Relaxed structures: R-3m CdCN2(01-12) on P42/nmc ZrO2(100)

1 cell of CdCN2(01-12) on 1 of ZrO2(100), with [2-1-10] along [010]; the film is strained by +1.8% and −1.4% in the plane and +0.6% along its normal. The learned potential PET-MAD placed the film on the substrate, for up to three pairs of terminations. DFT then relaxed up to 6 Å on each side of the interface, with the rest of the substrate held and the rest of the film rigid, and the same atoms of each slab alone.

The interface (7 C, 7 Cd, 14 N, 22 O and 11 Zr atoms), relaxed in r2SCAN+rVV10:
61
Lattice="3.5958 0 0 0 5.2012 0 0 0 51.2" pbc="T T F"
O 1.797 0.977 6.673
O 1.797 3.428 6.728
Zr 0 2.107 7.012
Zr 1.799 4.759 8.278
O 0.001 0.749 8.532
O 3.594 3.389 8.565
O 1.795 4.185 10.342
O 1.799 1.598 10.496
Zr 0.003 2.546 10.499
Zr 1.798 0 12.184
O 0 1.041 12.184
O 0 3.642 12.184
O 1.798 1.559 13.982
Zr 0 2.601 13.982
O 1.798 4.16 13.982
Zr 1.798 0 15.78
O 0 1.041 15.78
O 0 3.642 15.78
O 1.798 1.559 17.578
Zr 0 2.601 17.578
O 1.798 4.16 17.578
Zr 1.798 0 19.376
O 0 1.041 19.376
O 0 3.642 19.376
O 1.798 1.585 21.108
Zr 0 2.559 21.097
O 1.798 4.178 21.195
O 0 0.884 22.968
O 0 3.526 22.98
Zr 1.798 4.952 23.168
Zr 0 2.279 24.568
O 1.798 1.193 24.77
O 1.797 3.726 24.852
N 3.595 2.475 26.848
Cd 1.797 4.011 27.122
C 3.595 1.338 27.304
N 3.595 0.185 27.712
N 1.797 3.558 29.505
C 1.797 2.441 30.014
Cd 3.595 5.011 30.032
N 1.797 1.319 30.522
N 3.592 4.652 32.306
Cd 1.799 0.96 32.849
C 0 3.554 32.85
N 0.004 2.454 33.391
N 1.794 0.618 35.144
Cd 0.001 2.128 35.687
C 1.798 4.722 35.687
N 1.802 3.622 36.229
N 3.592 1.786 37.982
C 0 0.688 38.525
Cd 1.799 3.295 38.525
N 0.004 4.789 39.067
N 1.796 2.952 40.852
C 1.798 1.809 41.299
Cd 3.595 4.405 41.38
N 1.801 0.672 41.751
N 3.595 4.201 43.794
Cd 1.798 0.496 44.08
C 0 3.016 44.165
N 0.001 1.852 44.517

The strained slab of R-3m CdCN2(01-12) alone (7 C, 7 Cd and 14 N atoms), relaxed in r2SCAN+rVV10:
28
Lattice="3.5958 0 0 0 5.2012 0 0 0 30.72" pbc="T T F"
N 3.595 2.438 6.509
C 3.594 1.278 6.88
Cd 1.797 3.796 6.962
N 3.594 0.097 7.265
N 1.795 3.603 9.271
C 1.795 2.469 9.735
Cd 3.594 5.071 9.67
N 1.796 1.329 10.191
N 3.59 4.686 11.977
Cd 1.797 0.994 12.52
C 3.594 3.588 12.52
N 0.003 2.488 13.062
N 1.792 0.652 14.815
Cd 3.595 2.162 15.357
C 1.796 4.756 15.358
N 1.801 3.656 15.9
N 3.59 1.82 17.653
C 3.594 0.722 18.196
Cd 1.797 3.329 18.195
N 0.003 4.823 18.738
N 1.794 2.986 20.523
C 1.796 1.843 20.97
Cd 3.594 4.439 21.051
N 1.8 0.706 21.422
N 3.593 4.235 23.465
Cd 1.796 0.53 23.751
C 3.594 3.05 23.836
N 3.595 1.886 24.187
